Relaxed structures from a DFT study of these cases:
- bulk polar (Pca21) Hf0.5Zr0.5O2; ordered alloy, stress-free
- bulk rutile IrO2; stress-free
- a shorted capacitor of polar (Pca21) Hf0.5Zr0.5O2 (001) between O-ended IrO2(100) electrodes; 4 cation planes thick, ordered alloy, rutile IrO2 strained to fit the film, abrupt single-domain model

They can include metastable forms, forms that only their symmetry keeps from distorting, and reference structures, such as a clean host or a free molecule. Many lattices were held, and may come from another functional. Learned potentials proposed many of the starting structures, and made any amorphous part.

A periodic stack of film and electrode (12 Hf, 30 Ir, 108 O and 12 Zr atoms), relaxed in r2SCAN+rVV10 with its third lattice vector free:
162
Lattice="5.2453 0 0 0.0046 15.1053 0 1.3584 3.6947 22.339" pbc="T T T"
O 3.881 11.329 0.826
O 1.015 1.355 0.857
O 4.109 3.715 0.862
O 1.499 6.298 0.902
O 4.102 6.268 0.878
O 1.211 11.368 0.874
O 1.549 8.842 1.005
O 4.023 13.847 1.128
O 4.22 8.797 1.2
O 1.387 13.916 1.212
O 3.699 1.249 1.333
O 1.421 3.775 1.354
Zr 2.834 5.159 2.165
Hf 0.259 7.43 2.212
Zr 2.758 10.234 2.228
Hf 5.299 12.476 2.2
Hf 5.128 2.503 2.402
Zr 2.516 15.091 2.432
O 1.402 1.362 3.332
O 3.546 3.709 3.407
O 4.32 6.222 3.388
O 1.719 6.378 3.404
O 4.331 11.169 3.391
O 1.656 11.52 3.362
O 0.579 13.827 3.723
O 3.994 1.289 3.828
O 0.861 3.695 3.846
O 0.633 8.702 3.755
O 3.24 8.94 3.8
O 3.238 13.897 3.896
Zr 2.345 2.487 4.801
Hf 4.929 4.957 4.828
Zr 2.191 7.671 4.989
Hf 4.726 9.898 5.028
Zr 2.08 12.629 5.026
Hf 4.682 14.91 5.077
O 3.137 11.079 5.79
O 0.833 1.247 5.882
O 3.723 3.735 5.9
O 0.826 6.217 5.934
O 3.463 6.231 6.106
O 0.861 13.862 6.228
O 3.42 1.259 6.347
O 1.11 3.694 6.346
O 0.965 8.756 6.283
O 0.628 11.318 6.256
O 3.591 8.717 6.387
O 3.559 13.75 6.463
Hf 4.875 2.575 7.257
Zr 2.339 4.971 7.353
Hf 4.934 7.303 7.364
Zr 2.222 10.137 7.434
Zr 1.986 15.259 7.362
Hf 5.07 12.7 7.679
O 3.516 11.384 8.336
O 5.433 16.07 8.332
O 3.388 3.535 8.377
O 1.348 6.382 8.386
O 1.533 13.625 8.555
O 4.926 8.73 8.672
O 3.939 6.05 8.787
O 0.649 3.552 8.944
O 2.337 8.772 9.079
O 0.728 11.182 9.073
O 2.548 16.14 9.188
O 4.206 13.695 9.286
Ir 0.875 1.815 10.028
Ir 4.301 4.353 9.955
Ir 2.481 6.929 9.959
Ir 0.745 9.41 10.079
Ir 4.298 11.885 10.137
Ir 2.55 14.362 10.126
O 2.68 5.134 10.804
O 4.502 2.607 10.858
O 0.941 7.663 10.936
O 4.411 10.116 10.974
O 2.689 12.605 10.995
O 0.978 15.173 10.953
O 1.86 2.62 11.512
O 5.329 5.13 11.457
O 3.552 7.606 11.49
O 1.801 10.133 11.578
O 3.601 15.178 11.576
O 5.303 12.629 11.652
Ir 1.707 4.4 12.341
Ir 5.157 6.871 12.379
Ir 3.395 9.36 12.431
Ir 5.21 14.445 12.439
Ir 3.489 16.992 12.37
Ir 1.68 11.888 12.474
O 3.332 3.67 13.226
O 1.534 6.147 13.248
O 5 8.616 13.295
O 3.275 11.123 13.331
O 1.563 13.686 13.319
O 5.096 16.251 13.262
O 5.963 3.668 13.882
O 4.154 6.141 13.898
O 2.381 8.624 13.932
O 5.898 11.142 13.949
O 4.197 13.693 13.928
O 2.486 16.249 13.889
Ir 4.332 4.376 14.77
Ir 2.531 6.853 14.787
Ir 6.011 9.362 14.8
Ir 4.297 11.909 14.797
Ir 2.603 14.469 14.778
Ir 6.122 16.998 14.763
O 1.007 15.235 15.641
O 4.51 2.618 15.651
O 2.702 5.081 15.659
O 6.155 7.582 15.671
O 4.406 10.123 15.67
O 2.699 12.686 15.655
O 5.331 12.707 16.241
O 3.644 15.237 16.247
O 5.334 5.076 16.315
O 3.536 7.585 16.303
O 1.786 10.135 16.273
O 1.899 17.716 16.281
Ir 1.655 11.923 17.125
Ir 5.231 14.479 17.124
Ir 1.717 4.35 17.199
Ir 5.146 6.846 17.19
Ir 3.376 9.369 17.158
Ir 3.512 16.987 17.16
O 4.97 8.631 18.031
O 3.234 11.155 18.004
O 1.545 13.682 18.012
O 3.341 3.617 18.094
O 1.523 6.114 18.059
O 5.101 16.236 18.075
O 4.184 13.686 18.529
O 2.331 8.645 18.63
O 5.851 11.186 18.581
O 2.466 16.177 18.562
O 5.995 3.601 18.723
O 4.13 6.117 18.689
Ir 2.654 14.438 19.445
Ir 2.519 6.903 19.547
Ir 6.01 9.456 19.491
Ir 4.279 11.954 19.451
Ir 4.396 4.381 19.596
Ir 6.226 16.933 19.588
O 6.124 7.696 20.446
O 4.383 10.2 20.429
O 6.389 15.117 20.513
O 2.824 5.168 20.61
O 2.692 12.738 20.556
O 3.8 15.163 20.772
O 4.822 17.834 20.788
O 1.71 10.191 20.994
O 5.263 12.66 21.043
O 2.158 17.49 21.119
O 5.38 5.154 21.154
O 3.316 7.736 21.2
Hf 1.416 13.677 22.083
Zr 3.873 16.482 22.142
Hf 6.425 3.743 22.215
Hf 1.659 8.571 22.205
Zr 4.243 11.334 22.211
Zr 3.927 6.132 22.294
